Relaxed surfaces of GePtHf (P63mc)

Miller indices refer to the conventional cell with roughly a = 4.3 Å, c = 28.1 Å. A slab's termination, or an adsorbate's site, needn't be the most stable one. Unless it was free, the lattice is the bulk crystal's, which may come from another functional.

A (0001) slab (8 Ge, 8 Hf and 8 Pt atoms), relaxed in r2SCAN with the first 16 atoms held:
24
Lattice="4.3232 0 0 -2.1616 3.744 0 0 0 41.5491" pbc="T T F"
Pt 0 0 11.878
Hf 0 2.496 12.775
Ge 0 0 14.548
Pt 0 2.496 15.425
Hf 2.162 1.248 16.329
Ge 0 2.496 18.114
Pt 2.162 1.248 18.963
Hf 0 0 19.978
Ge 2.162 1.248 21.571
Pt 0 2.496 22.414
Hf 0 0 23.291
Ge 0 2.496 25.069
Pt 0 0 25.949
Hf 2.162 1.248 26.846
Ge 0 0 28.619
Pt 2.162 1.248 29.496
Ge 0 2.496 7.768
Pt 2.162 1.248 8.373
Hf 0 0 9.192
Ge 2.162 1.248 11.015
Hf 0 2.496 30.408
Ge 2.162 1.248 32.165
Pt 0 2.496 33.104
Hf 0 0 33.876

A (10-10) slab (24 Ge, 24 Hf and 24 Pt atoms), relaxed in r2SCAN:
72
Lattice="4.3232 0 0 0 28.1423 0 0 0 29.9759" pbc="T T F"
Hf 0 26.592 8.118
Ge 2.162 28.102 8.751
Hf 2.162 22.796 8.945
Pt 2.162 25.362 8.944
Pt 0 0.724 9.862
Ge 0 3.332 10.124
Pt 0 21.925 10.125
Hf 0 19.343 10.219
Ge 0 24.577 10.182
Hf 2.162 1.699 11.039
Pt 2.162 4.346 11.061
Ge 2.162 6.975 11.338
Hf 2.162 15.865 11.449
Pt 2.162 18.455 11.397
Ge 2.162 21.111 11.43
Hf 2.162 26.555 11.395
Hf 0 5.317 12.236
Pt 0 7.941 12.338
Ge 0 0.014 12.422
Pt 0 25.539 12.621
Ge 0 10.582 12.724
Pt 0 15.067 12.71
Ge 0 17.64 12.678
Hf 0 22.902 12.655
Hf 2.162 8.881 13.53
Pt 2.162 0.856 13.56
Ge 2.162 3.532 13.556
Pt 2.162 11.486 13.705
Ge 2.162 14.119 13.789
Ge 2.162 24.711 13.843
Hf 2.162 19.389 13.932
Pt 2.162 22.034 13.924
Hf 0 1.795 14.788
Pt 0 4.448 14.775
Ge 0 7.086 14.815
Hf 0 12.606 14.87
Hf 0 26.677 15.106
Hf 0 15.867 15.188
Pt 0 18.519 15.201
Ge 0 21.157 15.161
Hf 2.162 5.318 16.044
Pt 2.162 7.963 16.052
Ge 2.162 10.64 16.132
Ge 2.162 0.048 16.187
Pt 2.162 25.557 16.27
Pt 2.162 14.927 16.416
Ge 2.162 17.603 16.42
Hf 2.162 22.952 16.446
Pt 0 0.996 17.266
Ge 0 3.569 17.298
Hf 0 8.831 17.321
Ge 0 24.654 17.252
Pt 0 11.467 17.355
Ge 0 14.085 17.554
Pt 0 22.012 17.638
Hf 0 19.388 17.74
Hf 2.162 1.794 18.527
Ge 2.162 7.04 18.546
Pt 2.162 4.384 18.579
Hf 2.162 12.484 18.581
Ge 2.162 21.046 18.638
Hf 2.162 15.77 18.937
Pt 2.162 18.417 18.915
Hf 0 5.272 19.757
Ge 0 10.506 19.794
Pt 0 7.853 19.851
Ge 0 17.403 19.851
Pt 0 14.795 20.114
Hf 2.162 8.725 21.031
Pt 2.162 11.291 21.032
Ge 2.162 14.031 21.225
Hf 0 12.521 21.858

A (10-13) slab (24 Ge, 24 Hf and 24 Pt atoms), relaxed in r2SCAN with the first 24 atoms held:
72
Lattice="4.3232 0 0 2.1616 30.3009 0 0 0 24.9748" pbc="T T F"
Pt 4.323 1.295 10.984
Ge 4.323 8.011 10.977
Hf 2.162 5.891 11.475
Hf 2.162 13.283 11.737
Hf 4.323 17.047 11.896
Ge 4.323 3.774 11.974
Pt 2.162 27.387 11.992
Hf 2.162 20.81 12.054
Hf 4.323 24.662 12.248
Hf 2.162 1.665 12.476
Pt 2.162 8.337 12.451
Pt 4.323 12.006 12.571
Pt 2.162 15.752 12.723
Pt 4.323 19.508 12.878
Pt 2.162 23.256 13.031
Ge 2.162 29.853 12.976
Ge 2.162 10.76 13.418
Pt 2.162 4.127 13.458
Hf 4.323 27.739 13.476
Ge 4.323 14.471 13.556
Ge 2.162 18.231 13.712
Ge 4.323 22.005 13.875
Hf 4.323 8.818 13.987
Ge 2.162 25.679 13.998
Pt 2.162 2.824 7.707
Hf 4.323 7.165 7.885
Ge 2.162 8.937 7.852
Ge 2.162 5.3 8.343
Hf 4.323 14.663 8.33
Hf 2.162 18.419 8.477
Hf 4.323 22.154 8.634
Pt 4.323 28.651 8.685
Pt 4.323 9.568 9.014
Hf 4.323 3.096 9.068
Hf 2.162 26.042 9.098
Pt 2.162 13.417 9.153
Pt 4.323 17.12 9.194
Ge 2.162 0.848 9.296
Pt 2.162 20.867 9.343
Pt 4.323 24.582 9.527
Ge 4.323 12.081 9.8
Pt 4.323 5.567 9.995
Hf 2.162 29.17 9.994
Ge 2.162 15.862 10.075
Ge 4.323 19.597 10.235
Ge 2.162 23.34 10.406
Hf 2.162 10.291 10.484
Ge 4.323 27.031 10.587
Ge 2.162 6.573 14.401
Pt 4.323 30.194 14.448
Hf 4.323 4.411 14.996
Hf 4.323 11.839 15.249
Pt 4.323 25.977 15.337
Hf 2.162 15.661 15.423
Ge 2.162 2.255 15.564
Hf 4.323 19.481 15.585
Hf 2.162 23.441 15.794
Pt 4.323 6.862 15.853
Pt 2.162 10.501 16.041
Hf 2.162 30.212 16.006
Pt 4.323 14.323 16.168
Pt 2.162 18.142 16.316
Pt 4.323 21.979 16.481
Ge 4.323 28.375 16.52
Ge 2.162 13.056 16.688
Pt 4.323 2.445 16.775
Ge 4.323 9.446 16.911
Ge 4.323 16.875 16.872
Hf 2.162 26.413 16.929
Hf 2.162 7.794 17.014
Ge 2.162 20.735 16.999
Ge 4.323 24.472 17.486

A (10-11) slab (24 Ge, 24 Hf and 24 Pt atoms), relaxed in r2SCAN with the first 35 atoms held:
72
Lattice="4.3232 0 0 2.1616 28.3902 0 0 0 28.9053" pbc="T T F"
Pt 4.323 14.13 11.83
Hf 2.162 25.828 12.127
Ge 4.323 16.762 12.18
Hf 2.162 7.934 12.264
Hf 4.323 0.722 12.564
Pt 2.162 10.544 12.612
Pt 4.323 3.357 12.915
Hf 4.323 22.046 12.883
Ge 2.162 13.13 12.956
Pt 4.323 24.657 13.23
Ge 4.323 6.003 13.267
Ge 4.323 27.243 13.574
Hf 2.162 18.359 13.651
Hf 4.323 11.386 13.983
Pt 2.162 20.986 14.001
Hf 2.162 4.082 14.27
Hf 4.323 14.671 14.42
Ge 2.162 23.651 14.355
Pt 2.162 6.708 14.619
Pt 4.323 17.306 14.77
Pt 2.162 27.914 14.923
Ge 2.162 9.373 14.974
Ge 4.323 19.952 15.122
Ge 4.323 2.155 15.273
Pt 2.162 13.636 15.541
Hf 4.323 25.334 15.838
Ge 2.162 16.268 15.891
Hf 4.323 7.44 15.976
Hf 2.162 0.229 16.275
Pt 4.323 10.051 16.323
Pt 2.162 2.864 16.626
Hf 2.162 21.553 16.594
Ge 4.323 12.636 16.667
Pt 2.162 24.163 16.942
Ge 2.162 5.51 16.978
Pt 4.323 0.433 7.683
Ge 4.323 2.984 7.996
Hf 2.162 1.22 8.805
Hf 4.323 26.35 8.752
Pt 2.162 3.811 9.19
Hf 2.162 22.485 9.231
Pt 2.162 25.05 9.513
Ge 2.162 6.334 9.834
Ge 2.162 27.699 9.929
Hf 4.323 18.83 10.002
Pt 4.323 21.419 10.246
Hf 4.323 4.549 10.49
Ge 4.323 24.075 10.662
Hf 2.162 15.14 10.763
Pt 4.323 7.153 10.943
Pt 2.162 17.746 11.02
Pt 4.323 28.34 11.186
Ge 2.162 20.409 11.413
Ge 2.162 2.626 11.564
Ge 4.323 9.711 11.551
Ge 2.162 26.744 17.238
Hf 4.323 17.849 17.413
Hf 2.162 10.918 17.643
Pt 4.323 20.465 17.668
Ge 4.323 23.088 17.739
Hf 4.323 3.574 17.92
Hf 2.162 14.133 18.183
Pt 4.323 6.146 18.365
Pt 2.162 16.758 18.474
Ge 2.162 19.382 18.523
Ge 4.323 8.794 18.624
Pt 4.323 13.031 19.263
Ge 4.323 15.653 19.292
Hf 2.162 6.893 19.632
Pt 2.162 9.454 19.931
Ge 2.162 12.2 20.348
Hf 4.323 10.628 20.842
